Relaxed structures from a DFT study of one added water molecule (whole or as two hydroxyls) in amorphous In-Ga-Zn oxide (In:Ga:Zn = 1:1:4)

They can include metastable forms and reference structures, such as a clean host or a free molecule. Learned potentials proposed many of the starting structures, and made any amorphous part.

A periodic cell (Ga12H2In12O85Zn48), relaxed in r2SCAN:
159
Lattice="12.4607 0 0 0 12.4607 0 0 0 12.4607" pbc="T T T"
O 1.996 2.331 0
Zn 3.801 3.115 0.049
O 10.792 6.482 0.002
Zn 5.857 12.181 0.046
Zn 9.44 10.474 0.086
Zn 2.299 0.454 0.183
O 2.479 10.053 0.153
Zn 11.565 8.223 0.273
O 7.838 11.629 0.289
Zn 1.267 5.637 0.361
Zn 7.541 5.869 0.377
In 2.484 8.053 0.441
O 11.481 1.52 0.546
Zn 6.978 2.778 0.565
O 3.22 4.887 0.667
O 4.139 0.089 0.809
Ga 4.596 6.095 0.771
In 0.203 3.024 1.258
O 0.653 7.494 1.256
Ga 11.776 12.412 1.4
O 8.52 1.895 1.488
O 5.301 2.962 1.484
O 10.161 9.252 1.465
O 5.54 9.912 1.505
Zn 3.77 10.752 1.503
O 10.601 3.943 1.629
O 1.123 12.059 1.586
Ga 10.543 5.815 1.705
Zn 8.505 8.268 1.748
O 6.11 6.193 1.79
O 8.816 6.342 1.909
Zn 8.072 0.143 2.105
O 3.594 7.239 2.106
Zn 4.684 1.227 2.308
O 1.005 4.665 2.315
Zn 2.842 3.981 2.417
Zn 5.386 8.149 2.525
O 3.038 2.068 2.87
O 6.212 0.268 3.102
In 9.34 2.97 3.088
O 11.211 12.046 3.072
Zn 7.403 6.125 3.225
Zn 0.529 7.736 3.175
O 7.271 8.653 3.187
O 3.06 10.535 3.229
Zn 6.666 10.612 3.212
Ga 1.309 11.057 3.181
Zn 5.736 3.842 3.309
O 11.307 6.444 3.385
O 0.163 9.648 3.352
O 8.59 11.228 3.444
O 0.16 2.397 3.491
O 7.641 4.145 3.53
In 10.526 10.098 3.453
O 4.022 4.747 3.699
Ga 3.5 6.524 3.964
Ga 1.807 1.723 4.138
In 12.353 4.636 4.137
O 5.02 7.457 4.346
Zn 11.548 0.932 4.395
O 1.721 6.821 4.362
O 1.348 12.413 4.542
O 9.568 1.452 4.58
O 10.377 4.033 4.688
Zn 3.972 10.949 4.831
Zn 5.885 1.152 4.861
O 8.142 6.668 4.94
Zn 10.133 7.048 4.962
O 5.863 10.28 5.024
Zn 8.629 12.272 5.114
O 5.614 3.024 5.196
Zn 8.55 4.79 5.233
O 10.524 8.942 5.234
In 6.638 8.29 5.27
Zn 3.793 3.792 5.563
O 2.262 2.605 5.677
O 4.398 0.23 5.801
O 3.432 5.654 6.149
O 0.455 4.838 6.167
O 2.668 10.493 6.203
O 7.168 0.515 6.333
O 11.929 1.314 6.272
Zn 1.628 6.411 6.287
In 10.133 2.556 6.389
Ga 1.432 11.856 6.351
Zn 5.882 11.525 6.544
O 12.373 10.97 6.725
O 9.388 11.419 6.729
O 8.452 3.707 6.759
Zn 12.176 9.091 6.764
Zn 9.389 9.515 6.804
O 10.083 6.34 6.851
O 6.391 5.569 7.142
O 7.732 8.483 7.079
In 6.472 3.429 7.165
O 4.828 8.053 7.2
In 0.865 2.731 7.25
Ga 4.707 6.233 7.294
Zn 3.822 1.197 7.41
Zn 8.116 6.422 7.393
O 1.252 7.954 7.46
Zn 11.075 12.214 7.519
Zn 11.576 5.285 7.55
In 3.144 9.179 7.63
O 1.889 0.632 7.706
O 4.386 3.129 7.664
Zn 8.291 0.137 7.947
O 11.406 3.423 7.942
O 9.783 1.338 8.143
O 5.252 10.559 8.095
O 10.738 8.935 8.161
Zn 6.266 8.889 8.29
Zn 10.294 7.174 8.724
O 1.837 3.52 9.003
O 4.011 5.823 8.992
O 5.007 0.8 9.075
Ga 3.578 4.019 9.098
O 6.991 3.222 9.236
O 11.947 6.303 9.316
Zn 0.915 0.179 9.354
Ga 10.608 2.449 9.438
O 8.629 6.376 9.414
O 11.589 11.733 9.435
Ga 5.755 11.638 9.478
O 2.659 9.159 9.606
O 7.594 11.778 9.565
In 1.044 7.707 9.732
Zn 11.037 9.955 9.775
O 12.298 1.76 10.011
Ga 5.749 2.177 10.075
Zn 8.255 4.438 10.144
O 6.257 8.256 10.074
H 8.596 10.344 10.187
O 10.133 3.954 10.419
Zn 4.803 6.871 10.374
O 4.385 3.299 10.643
Zn 8.165 7.815 10.565
O 9.177 9.698 10.657
Zn 1.11 3.033 10.76
Zn 3.185 10.558 10.805
O 1.802 11.969 10.943
O 9.651 1.476 10.958
Zn 11.357 5.354 10.966
O 12.275 9.02 11.025
Zn 8.156 0.389 11.14
Zn 11.263 0.403 11.11
O 5.141 10.898 11.079
H 5.472 4.656 11.278
O 1.934 6.765 11.318
O 6.471 1.389 11.597
O 5.687 5.541 11.625
O 0.209 4.279 11.948
Zn 0.655 10.604 11.868
In 5.987 9.144 12.039
O 8.047 4.137 12.142
O 4.449 7.717 12.132
Zn 9.737 2.938 12.365
O 7.669 7.952 12.433
O 11.28 11.33 12.41

A periodic cell (Ga12H2In12O85Zn48), relaxed in HSE06:
159
Lattice="12.4607 0 0 0 12.4607 0 0 0 12.4607" pbc="T T T"
O 1.995 2.331 0.011
Zn 3.794 3.128 0.049
O 10.824 6.469 0.025
Zn 5.857 12.173 0.032
O 2.489 10.037 0.144
Zn 9.448 10.492 0.088
Zn 2.303 0.452 0.184
Zn 11.579 8.216 0.283
O 7.85 11.652 0.298
Zn 1.262 5.642 0.367
Zn 7.546 5.874 0.375
In 2.494 8.048 0.435
O 11.494 1.525 0.563
Zn 6.974 2.785 0.563
O 3.216 4.894 0.684
O 4.143 0.08 0.809
Ga 4.598 6.094 0.771
In 0.205 3.03 1.257
O 0.677 7.5 1.263
Ga 11.787 12.415 1.401
O 8.519 1.914 1.499
O 5.298 2.965 1.49
O 10.161 9.261 1.465
O 5.546 9.904 1.484
Zn 3.773 10.742 1.501
O 1.124 12.045 1.583
O 10.602 3.94 1.656
Ga 10.55 5.808 1.719
Zn 8.51 8.265 1.726
O 6.117 6.209 1.776
O 8.827 6.345 1.902
Zn 8.063 0.158 2.109
O 3.614 7.254 2.093
Zn 4.677 1.227 2.298
O 0.991 4.651 2.336
Zn 2.837 3.99 2.435
Zn 5.414 8.145 2.513
O 3.043 2.078 2.895
O 6.211 0.28 3.107
In 9.326 2.974 3.097
O 11.217 12.042 3.067
Zn 7.416 6.115 3.212
Zn 0.543 7.737 3.181
O 7.291 8.665 3.176
O 3.055 10.545 3.227
Zn 6.675 10.621 3.212
Ga 1.307 11.056 3.182
Zn 5.724 3.831 3.323
O 11.318 6.427 3.394
O 0.157 9.654 3.352
In 10.53 10.103 3.444
O 8.601 11.234 3.442
O 0.161 2.39 3.492
O 7.633 4.144 3.529
O 4.021 4.766 3.704
Ga 3.527 6.548 3.943
Ga 1.803 1.721 4.145
In 12.316 4.596 4.131
O 5.064 7.438 4.343
Zn 11.542 0.936 4.391
O 1.785 6.909 4.373
O 1.352 12.411 4.545
O 9.57 1.457 4.578
O 10.36 4.021 4.692
Zn 3.964 10.93 4.837
Zn 5.884 1.146 4.885
O 8.152 6.663 4.929
Zn 10.136 7.049 4.966
O 5.86 10.263 5.008
Zn 8.637 12.272 5.114
O 5.607 3.022 5.207
Zn 8.533 4.782 5.237
In 6.675 8.294 5.231
O 10.508 8.95 5.217
Zn 3.784 3.788 5.564
O 2.24 2.613 5.679
O 4.397 0.216 5.809
O 0.438 4.855 6.129
O 3.429 5.631 6.176
O 2.671 10.493 6.221
O 7.172 0.486 6.327
O 11.92 1.316 6.273
Zn 1.635 6.403 6.257
Ga 1.438 11.853 6.35
In 10.126 2.551 6.392
Zn 5.88 11.503 6.531
O 8.43 3.673 6.74
O 12.387 10.969 6.734
O 9.396 11.421 6.733
Zn 12.165 9.097 6.771
Zn 9.386 9.517 6.8
O 10.078 6.335 6.856
O 6.389 5.58 7.145
O 7.711 8.49 7.056
In 6.459 3.454 7.174
O 4.769 8.046 7.233
In 0.862 2.715 7.251
Ga 4.7 6.23 7.301
Zn 3.83 1.174 7.428
Zn 8.108 6.447 7.405
Zn 11.582 5.279 7.54
O 1.23 7.937 7.462
Zn 11.079 12.214 7.515
In 3.082 9.143 7.621
O 1.884 0.629 7.703
O 4.396 3.108 7.677
Zn 8.298 0.142 7.942
O 11.417 3.417 7.926
O 9.784 1.352 8.145
O 5.279 10.57 8.101
O 10.726 8.94 8.164
Zn 6.231 8.882 8.269
Zn 10.306 7.167 8.714
O 1.841 3.502 8.996
O 4.028 5.796 9
O 5.01 0.79 9.093
Ga 3.576 4.004 9.093
O 6.978 3.227 9.235
O 11.951 6.305 9.318
Zn 0.918 0.174 9.358
Ga 10.614 2.453 9.435
O 8.632 6.397 9.416
O 11.592 11.737 9.435
Ga 5.774 11.636 9.481
O 2.605 9.18 9.587
O 7.607 11.795 9.572
In 1.028 7.712 9.745
Zn 11.029 9.963 9.777
O 12.298 1.762 10.009
Ga 5.744 2.177 10.073
Zn 8.254 4.436 10.146
O 6.252 8.257 10.063
H 8.593 10.378 10.193
O 10.133 3.958 10.398
Zn 4.837 6.846 10.369
Zn 8.159 7.851 10.547
O 4.381 3.295 10.643
O 9.166 9.726 10.656
Zn 1.109 3.029 10.762
Zn 3.187 10.551 10.797
O 1.807 11.967 10.945
O 9.659 1.486 10.965
Zn 11.357 5.347 10.97
O 12.266 9.023 11.028
Zn 8.153 0.411 11.145
Zn 11.265 0.411 11.108
O 5.152 10.883 11.072
H 5.434 4.643 11.275
O 1.915 6.78 11.324
O 6.464 1.396 11.597
O 5.673 5.513 11.633
Zn 0.662 10.604 11.864
O 0.214 4.276 11.955
In 5.97 9.125 12.029
O 8.054 4.142 12.143
O 4.448 7.701 12.118
Zn 9.732 2.932 12.378
O 7.661 7.958 12.418
O 11.289 11.345 12.41

A periodic cell (Ga12H2In12O85Zn48), relaxed in r2SCAN:
159
Lattice="12.4607 0 0 0 12.4607 0 0 0 12.4607" pbc="T T T"
O 7.603 7.824 0.014
Zn 9.446 10.433 0.034
Zn 5.901 12.066 0.03
Zn 2.342 0.488 0.11
O 2.507 10.012 0.102
Zn 11.48 8.252 0.175
Zn 1.246 5.649 0.34
O 7.878 11.632 0.298
Zn 7.65 5.825 0.374
O 11.49 1.534 0.543
Zn 6.967 2.728 0.55
In 2.464 8.051 0.492
O 3.224 4.926 0.64
O 4.167 0.09 0.741
Ga 4.525 6.131 1.047
In 0.188 3.054 1.24
O 0.629 7.456 1.197
O 5.477 9.883 1.341
Zn 3.752 10.797 1.445
Ga 11.826 12.424 1.38
O 8.534 1.897 1.506
O 5.281 2.921 1.453
O 10.164 9.239 1.499
O 1.182 12.049 1.532
O 10.62 3.969 1.645
O 6.135 5.757 1.706
Ga 10.54 5.841 1.717
Zn 8.465 8.306 1.719
O 8.822 6.379 1.957
Zn 8.137 0.128 2.072
O 3.598 7.327 2.186
Zn 4.697 1.198 2.263
O 1.028 4.673 2.303
Zn 2.84 3.933 2.387
Zn 5.227 8.451 2.66
O 3.054 2.041 2.847
O 6.219 0.228 3.084
In 9.336 3.007 3.088
Zn 0.538 7.711 3.144
O 7.201 8.72 3.148
Ga 1.342 11.056 3.147
O 11.311 12.032 3.066
Zn 5.772 3.887 3.21
Zn 7.337 6.17 3.199
O 3.105 10.503 3.197
O 0.22 9.629 3.309
Zn 6.736 10.681 3.289
O 11.338 6.455 3.384
In 10.58 10.094 3.433
O 8.655 11.25 3.45
O 0.179 2.403 3.466
O 7.665 4.179 3.558
O 4.019 4.75 3.646
Ga 1.819 1.726 4.118
In 12.365 4.634 4.13
Ga 3.528 6.484 4.127
O 5.106 7.396 4.301
Zn 11.55 0.953 4.367
O 1.738 6.858 4.382
O 1.43 12.401 4.511
O 9.59 1.467 4.562
O 10.401 4.051 4.691
Zn 5.894 1.164 4.822
Zn 3.951 11.011 4.818
O 8.138 6.718 4.888
Zn 10.134 7.07 4.94
O 5.837 10.27 5.03
O 5.638 3.035 5.145
Zn 8.67 12.291 5.117
Zn 8.565 4.849 5.237
O 10.563 8.955 5.225
In 6.665 8.298 5.291
Zn 3.831 3.773 5.529
O 2.261 2.642 5.64
O 4.41 0.247 5.79
O 3.474 5.704 6.087
O 11.957 1.333 6.234
O 0.463 4.863 6.17
O 2.677 10.503 6.216
O 7.168 0.525 6.293
Zn 1.615 6.431 6.305
Ga 1.434 11.874 6.327
In 10.152 2.569 6.373
Zn 5.893 11.533 6.539
O 12.361 11.001 6.641
O 8.478 3.723 6.735
Zn 12.189 9.123 6.701
O 9.387 11.423 6.729
O 10.068 6.353 6.817
Zn 9.422 9.52 6.82
In 6.505 3.389 7.129
O 7.762 8.499 7.085
In 0.868 2.741 7.223
O 6.409 5.539 7.157
O 4.897 8.043 7.152
Ga 4.743 6.23 7.303
Zn 3.819 1.195 7.408
Zn 11.524 5.278 7.523
Zn 8.114 6.426 7.463
O 1.292 8.008 7.468
Zn 11.079 12.208 7.511
O 4.389 3.142 7.599
In 3.243 9.199 7.614
O 1.887 0.645 7.679
Zn 8.287 0.171 7.929
O 11.419 3.422 7.942
O 9.815 1.33 8.113
O 10.821 8.947 8.139
O 5.223 10.544 8.074
Zn 6.31 8.891 8.331
Zn 10.29 7.217 8.704
O 3.949 5.804 8.949
O 1.848 3.48 8.988
O 4.88 0.807 9.118
Ga 3.583 3.977 9.054
O 7.035 3.099 9.175
Zn 0.923 0.193 9.336
O 11.92 6.277 9.297
Ga 10.591 2.441 9.434
O 8.682 6.407 9.412
O 11.63 11.704 9.405
Ga 5.699 11.654 9.46
O 7.498 11.903 9.494
In 0.905 7.76 9.65
O 2.913 8.904 9.645
Zn 10.93 9.98 9.81
O 12.29 1.748 10.016
Ga 5.765 2.148 10.074
O 6.356 8.173 10.051
Zn 8.177 4.465 10.154
H 6.237 6.482 10.334
Zn 3.718 7.079 10.348
O 10.08 3.934 10.402
O 4.477 3.407 10.605
H 5.616 4.999 10.593
Zn 8.33 7.923 10.6
Zn 1.097 3.033 10.741
O 6.355 5.605 10.792
Zn 3.212 10.512 10.765
O 9.652 1.431 10.943
Zn 11.285 5.332 10.95
O 9.46 9.426 10.877
O 1.867 11.935 10.881
O 12.37 9.046 11.001
O 5.151 10.822 11.037
Zn 8.151 0.328 11.095
Zn 11.251 0.358 11.076
O 1.941 6.813 11.224
O 6.455 1.346 11.598
O 0.211 4.306 11.915
In 5.938 8.97 11.942
Zn 0.681 10.631 11.86
O 4.441 7.457 12.124
O 8.068 4.073 12.18
O 2.036 2.366 12.418
Zn 9.714 2.879 12.361
O 11.33 11.334 12.412
Zn 3.854 3.161 12.452
O 10.776 6.472 12.457

A periodic cell (Ga12H2In12O85Zn48), relaxed in HSE06:
159
Lattice="12.4607 0 0 0 12.4607 0 0 0 12.4607" pbc="T T T"
O 10.81 6.462 0.017
O 7.6 7.833 0.004
Zn 9.455 10.442 0.033
Zn 5.899 12.054 0.016
Zn 2.344 0.483 0.113
O 2.503 9.996 0.099
Zn 11.498 8.244 0.191
O 7.884 11.647 0.301
Zn 1.24 5.649 0.35
Zn 7.647 5.833 0.372
Zn 6.964 2.732 0.546
In 2.482 8.044 0.487
O 11.498 1.538 0.562
O 4.168 0.077 0.744
O 3.218 4.925 0.655
Ga 4.521 6.124 1.049
In 0.183 3.059 1.241
O 0.66 7.458 1.204
O 5.464 9.855 1.306
Zn 3.752 10.78 1.443
Ga 11.837 12.426 1.382
O 8.532 1.913 1.516
O 5.279 2.924 1.456
O 10.165 9.245 1.501
O 1.185 12.046 1.536
O 10.62 3.968 1.674
O 6.137 5.778 1.695
Ga 10.546 5.836 1.73
Zn 8.466 8.304 1.708
O 8.83 6.382 1.948
Zn 8.124 0.139 2.07
O 3.616 7.335 2.175
Zn 4.69 1.197 2.251
O 1.014 4.658 2.322
Zn 2.834 3.938 2.404
Zn 5.259 8.435 2.642
O 3.062 2.05 2.876
O 6.218 0.236 3.09
In 9.325 3.007 3.097
Zn 0.556 7.713 3.15
O 7.214 8.743 3.144
Ga 1.339 11.059 3.149
O 11.32 12.029 3.063
Zn 5.76 3.87 3.226
Zn 7.355 6.145 3.189
O 3.098 10.52 3.197
O 0.216 9.636 3.304
Zn 6.756 10.7 3.323
O 11.35 6.442 3.39
In 10.587 10.1 3.423
O 0.183 2.399 3.471
O 8.671 11.261 3.451
O 7.658 4.171 3.559
O 4.021 4.764 3.648
Ga 1.818 1.724 4.128
In 12.333 4.601 4.124
Ga 3.555 6.497 4.132
O 5.142 7.383 4.295
Zn 11.548 0.958 4.365
O 1.795 6.941 4.396
O 1.43 12.401 4.518
O 9.596 1.474 4.562
O 10.387 4.04 4.694
Zn 5.893 1.155 4.849
Zn 3.941 10.99 4.828
O 8.149 6.713 4.878
Zn 10.139 7.076 4.944
O 5.83 10.25 5.027
Zn 8.684 12.295 5.122
O 5.631 3.031 5.158
Zn 8.558 4.843 5.244
O 10.552 8.965 5.207
In 6.692 8.296 5.259
Zn 3.823 3.772 5.532
O 2.244 2.647 5.648
O 4.405 0.234 5.799
O 0.454 4.881 6.135
O 3.482 5.7 6.087
O 11.949 1.338 6.237
O 2.678 10.502 6.241
O 7.169 0.488 6.285
Zn 1.623 6.433 6.28
Ga 1.439 11.873 6.329
In 10.147 2.565 6.376
Zn 5.881 11.511 6.535
O 8.458 3.691 6.718
Zn 12.188 9.133 6.715
O 12.373 11.004 6.652
O 9.397 11.426 6.735
O 10.064 6.345 6.817
Zn 9.421 9.523 6.811
In 6.493 3.416 7.136
O 7.744 8.506 7.061
In 0.863 2.727 7.224
O 6.407 5.551 7.159
O 4.855 8.036 7.173
Ga 4.737 6.226 7.309
Zn 3.82 1.183 7.418
Zn 11.534 5.272 7.51
Zn 8.108 6.453 7.475
O 1.282 7.999 7.483
Zn 11.082 12.21 7.513
O 4.392 3.135 7.605
In 3.21 9.178 7.618
O 1.88 0.644 7.679
Zn 8.292 0.177 7.922
O 11.427 3.417 7.928
O 9.815 1.343 8.115
O 10.811 8.95 8.134
O 5.225 10.545 8.083
Zn 6.284 8.884 8.315
Zn 10.306 7.208 8.691
O 3.947 5.786 8.949
O 1.847 3.465 8.982
Ga 3.577 3.965 9.05
O 4.879 0.8 9.125
O 7.015 3.107 9.171
Zn 0.923 0.191 9.342
O 11.928 6.276 9.296
Ga 10.595 2.443 9.432
O 8.69 6.431 9.41
O 11.63 11.708 9.408
Ga 5.705 11.653 9.459
O 7.494 11.927 9.491
O 2.894 8.902 9.641
In 0.899 7.755 9.66
Zn 10.928 9.98 9.807
O 12.287 1.751 10.015
O 6.354 8.174 10.042
Ga 5.756 2.147 10.069
Zn 8.175 4.465 10.153
H 6.255 6.499 10.325
Zn 3.7 7.069 10.34
O 10.079 3.938 10.384
O 4.465 3.397 10.599
H 5.622 5.022 10.558
Zn 8.325 7.951 10.59
Zn 1.096 3.028 10.746
O 6.361 5.615 10.766
Zn 3.216 10.505 10.769
O 9.655 1.437 10.947
O 9.444 9.459 10.866
O 1.87 11.928 10.882
Zn 11.287 5.325 10.953
O 12.365 9.038 10.998
O 5.157 10.812 11.028
Zn 8.143 0.344 11.095
Zn 11.25 0.365 11.076
O 1.933 6.819 11.227
O 6.445 1.352 11.594
O 0.214 4.301 11.924
In 5.924 8.947 11.928
Zn 0.682 10.627 11.85
O 4.438 7.436 12.112
O 8.069 4.08 12.177
O 2.034 2.362 12.429
Zn 9.702 2.872 12.369
Zn 3.848 3.17 12.448
O 11.342 11.345 12.413
